Relaxed structures: Fm-3m CaSe(100) on P-31m CdAs2O6(10-10)

5 cells of CaSe(100) on 4 of CdAs2O6(10-10), with [031] along [1-210]; the film is strained by +4.2% and +3.5% in the plane and −1.3% along its normal. The learned potential PET-MAD placed the film on the substrate, for up to three pairs of terminations. DFT then relaxed up to 6 Å on each side of the interface, with the rest of the substrate held and the rest of the film rigid, and the same atoms of each slab alone.

The interface (40 As, 35 Ca, 20 Cd, 120 O and 35 Se atoms), relaxed in r2SCAN+rVV10:
250
Lattice="9.6884 0 0 0 9.7544 0 0 0 53.76" pbc="T T F"
O 3.599 1.444 6.537
O 8.444 1.444 6.537
O 1.259 3.412 6.519
O 6.103 3.412 6.519
O 3.599 6.322 6.537
O 8.444 6.322 6.537
O 1.259 8.289 6.519
O 6.103 8.289 6.519
As 2.425 2.431 7.139
As 7.27 2.431 7.139
As 2.425 7.308 7.139
As 7.27 7.308 7.139
Cd 4.842 0 8.14
Cd 9.687 0 8.14
Cd 4.842 4.877 8.14
Cd 9.687 4.877 8.14
O 1.72 1.437 8.465
O 6.565 1.437 8.465
O 3.122 3.436 8.463
O 7.966 3.436 8.463
O 1.72 6.314 8.465
O 6.565 6.314 8.465
O 3.122 8.313 8.463
O 7.966 8.313 8.463
As 2.422 2.437 9.873
As 7.266 2.437 9.873
As 2.422 7.314 9.873
As 7.266 7.314 9.873
O 3.927 1.403 9.985
O 8.771 1.403 9.985
O 0.917 3.471 9.984
O 5.761 3.471 9.984
O 3.927 6.28 9.985
O 8.771 6.28 9.985
O 0.917 8.349 9.984
O 5.761 8.349 9.984
O 1.514 1.42 11.071
O 6.358 1.42 11.071
O 3.331 3.456 11.069
O 8.175 3.456 11.069
O 1.514 6.298 11.071
O 6.358 6.298 11.071
O 3.331 8.333 11.069
O 8.175 8.333 11.069
As 0 2.437 11.209
As 4.844 2.437 11.209
As 0 7.315 11.209
As 4.844 7.315 11.209
Cd 2.422 0 12.611
Cd 7.266 0 12.611
O 4.242 1.415 12.611
O 9.086 1.415 12.611
O 0.602 3.462 12.611
O 5.447 3.462 12.611
Cd 2.422 4.877 12.611
Cd 7.266 4.877 12.611
O 4.242 6.293 12.611
O 9.086 6.293 12.611
O 0.602 8.339 12.611
O 5.447 8.339 12.611
As 0 2.439 14.009
As 4.844 2.439 14.009
As 0 7.316 14.009
As 4.844 7.316 14.009
O 1.512 1.415 14.187
O 6.356 1.415 14.187
O 3.332 3.462 14.187
O 8.176 3.462 14.187
O 1.512 6.293 14.187
O 6.356 6.293 14.187
O 3.332 8.339 14.187
O 8.176 8.339 14.187
O 3.934 1.415 15.23
O 8.778 1.415 15.23
O 0.91 3.462 15.23
O 5.754 3.462 15.23
O 3.934 6.293 15.23
O 8.778 6.293 15.23
O 0.91 8.339 15.23
O 5.754 8.339 15.23
As 2.422 2.439 15.408
As 7.266 2.439 15.408
As 2.422 7.316 15.408
As 7.266 7.316 15.408
Cd 0 0 16.806
Cd 4.844 0 16.806
O 1.82 1.415 16.806
O 6.664 1.415 16.806
O 3.025 3.462 16.806
O 7.869 3.462 16.806
Cd 0 4.877 16.806
Cd 4.844 4.877 16.806
O 1.82 6.293 16.806
O 6.664 6.293 16.806
O 3.025 8.339 16.806
O 7.869 8.339 16.806
As 2.422 2.439 18.205
As 7.266 2.439 18.205
As 2.422 7.316 18.205
As 7.266 7.316 18.205
O 3.934 1.415 18.382
O 8.778 1.415 18.382
O 0.91 3.462 18.382
O 5.754 3.462 18.382
O 3.934 6.293 18.382
O 8.778 6.293 18.382
O 0.91 8.339 18.382
O 5.754 8.339 18.382
O 1.512 1.415 19.425
O 6.356 1.415 19.425
O 3.332 3.462 19.425
O 8.176 3.462 19.425
O 1.512 6.293 19.425
O 6.356 6.293 19.425
O 3.332 8.339 19.425
O 8.176 8.339 19.425
As 0 2.439 19.603
As 4.844 2.439 19.603
As 0 7.316 19.603
As 4.844 7.316 19.603
Cd 2.422 0 21.001
Cd 7.266 0 21.001
O 4.242 1.415 21.001
O 9.086 1.415 21.001
O 0.602 3.462 21.001
O 5.447 3.462 21.001
Cd 2.422 4.877 21.001
Cd 7.266 4.877 21.001
O 4.242 6.293 21.001
O 9.086 6.293 21.001
O 0.602 8.339 21.001
O 5.447 8.339 21.001
As 0.007 2.436 22.409
As 4.835 2.436 22.407
As 0.018 7.285 22.385
As 4.831 7.328 22.414
O 1.511 1.369 22.525
O 8.169 3.455 22.548
O 1.534 6.293 22.495
O 8.206 8.424 22.514
O 6.35 1.445 22.565
O 3.337 3.46 22.601
O 3.322 8.331 22.612
O 6.346 6.295 22.692
O 8.737 6.307 23.542
O 3.927 1.389 23.618
O 8.756 1.394 23.614
O 0.929 3.408 23.627
O 0.905 8.303 23.619
O 5.73 8.376 23.616
As 2.384 2.383 23.748
O 5.743 3.469 23.656
O 3.953 6.289 23.654
As 7.332 7.457 23.688
As 7.279 2.463 23.769
As 2.396 7.246 23.757
O 1.763 1.297 25.125
O 1.765 6.136 25.053
O 6.624 1.373 25.167
O 7.907 3.434 25.191
O 7.728 7.98 25.235
O 3.069 3.335 25.272
Cd 4.739 4.81 25.271
O 2.945 8.257 25.251
Cd 9.448 9.601 25.287
Cd 4.802 9.714 25.281
O 5.998 6.103 26.428
As 2.053 7.225 26.393
As 2.504 2.157 26.487
As 7.472 2.272 26.456
Cd 8.597 6.185 26.659
O 0.563 7.913 26.72
O 8.736 1.286 26.873
O 3.788 1.216 26.958
O 5.027 8.702 27.259
O 6.399 3.083 27.399
O 1.351 2.761 27.453
O 2.973 6.394 27.461
As 5.916 7.325 27.64
O 7.528 7.765 27.834
Ca 4.437 0.399 29.147
Se 9.218 5.081 29.067
Ca 0.59 2.048 29.466
Ca 6.416 3.749 29.585
Ca 2.429 5.858 29.596
Se 1.748 9.014 29.599
Se 3.55 3.141 29.711
Se 5.29 6.551 29.706
Ca 8.693 8.183 29.658
Se 7.394 1.021 29.765
Se 4.56 0.15 32.505
Se 0.636 2.182 32.488
Ca 3.571 3.069 32.53
Se 6.504 4.13 32.523
Se 2.581 6.035 32.511
Se 8.446 7.923 32.534
Ca 1.72 8.996 32.501
Ca 7.428 1.142 32.564
Ca 9.359 5.044 32.558
Ca 5.537 7.076 32.613
Ca 4.56 0.172 35.45
Se 7.466 1.147 35.45
Ca 0.684 2.122 35.45
Se 3.591 3.098 35.45
Ca 6.497 4.073 35.45
Se 9.404 5.049 35.45
Ca 2.622 6.024 35.45
Se 5.529 6.999 35.45
Ca 8.435 7.975 35.45
Se 1.653 8.95 35.45
Se 4.56 0.172 38.372
Ca 7.466 1.147 38.372
Se 0.684 2.122 38.372
Ca 3.591 3.098 38.372
Se 6.497 4.073 38.372
Ca 9.404 5.049 38.372
Se 2.622 6.024 38.372
Ca 5.529 6.999 38.372
Se 8.435 7.975 38.372
Ca 1.653 8.95 38.372
Ca 4.56 0.172 41.295
Se 7.466 1.147 41.295
Ca 0.684 2.122 41.295
Se 3.591 3.098 41.295
Ca 6.497 4.073 41.295
Se 9.404 5.049 41.295
Ca 2.622 6.024 41.295
Se 5.529 6.999 41.295
Ca 8.435 7.975 41.295
Se 1.653 8.95 41.295
Se 4.559 0.173 44.199
Ca 7.473 1.146 44.241
Se 0.683 2.124 44.199
Ca 3.597 3.097 44.241
Se 6.496 4.075 44.199
Ca 9.41 5.048 44.241
Se 2.621 6.026 44.199
Ca 5.535 6.999 44.241
Se 8.434 7.977 44.199
Ca 1.66 8.949 44.241
Ca 4.564 0.174 47.055
Ca 0.689 2.125 47.055
Ca 6.502 4.075 47.055
Ca 2.627 6.026 47.055
Ca 8.44 7.977 47.055
Se 7.469 1.149 47.167
Se 3.594 3.099 47.167
Se 9.406 5.05 47.167
Se 5.531 7.001 47.167
Se 1.656 8.952 47.167

The strained slab of Fm-3m CaSe(100) alone (35 Ca and 35 Se atoms), relaxed in r2SCAN+rVV10:
70
Lattice="9.6884 0 0 0 9.7544 0 0 0 30.72" pbc="T T F"
Se 7.754 0.897 6.566
Se 3.879 2.848 6.566
Se 0.004 4.799 6.566
Se 5.817 6.75 6.566
Se 1.941 8.701 6.566
Ca 0.974 1.872 6.677
Ca 6.787 3.823 6.677
Ca 2.912 5.774 6.677
Ca 8.725 7.724 6.677
Ca 4.849 9.675 6.677
Ca 7.757 0.896 9.491
Se 0.973 1.873 9.534
Ca 3.881 2.847 9.491
Se 6.786 3.824 9.534
Ca 0.006 4.798 9.491
Se 2.911 5.774 9.534
Ca 5.819 6.749 9.491
Se 8.724 7.725 9.534
Ca 1.944 8.7 9.491
Se 4.848 9.676 9.534
Se 7.758 0.896 12.437
Ca 0.976 1.872 12.437
Se 3.883 2.847 12.437
Ca 6.789 3.822 12.437
Se 0.007 4.798 12.437
Ca 2.914 5.773 12.437
Se 5.821 6.749 12.437
Ca 8.727 7.724 12.437
Se 1.945 8.7 12.437
Ca 4.852 9.675 12.437
Ca 7.758 0.896 15.36
Se 0.976 1.872 15.36
Ca 3.883 2.847 15.36
Se 6.789 3.822 15.36
Ca 0.007 4.798 15.36
Se 2.914 5.773 15.36
Ca 5.821 6.749 15.36
Se 8.727 7.724 15.36
Ca 1.945 8.7 15.36
Se 4.852 9.675 15.36
Se 7.758 0.896 18.282
Ca 0.976 1.872 18.282
Se 3.883 2.847 18.282
Ca 6.789 3.822 18.282
Se 0.007 4.798 18.282
Ca 2.914 5.773 18.282
Se 5.821 6.749 18.282
Ca 8.727 7.724 18.282
Se 1.945 8.7 18.282
Ca 4.852 9.675 18.282
Ca 7.765 0.895 21.228
Se 0.975 1.873 21.186
Ca 3.889 2.846 21.228
Se 6.788 3.824 21.186
Ca 0.014 4.797 21.228
Se 2.913 5.775 21.186
Ca 5.827 6.748 21.228
Se 8.726 7.726 21.186
Ca 1.952 8.699 21.228
Se 4.85 9.677 21.186
Ca 0.981 1.874 24.043
Ca 6.794 3.825 24.043
Ca 2.918 5.776 24.043
Ca 8.732 7.727 24.043
Ca 4.856 9.678 24.043
Se 7.761 0.898 24.154
Se 3.885 2.849 24.154
Se 0.01 4.8 24.154
Se 5.823 6.75 24.154
Se 1.948 8.701 24.154
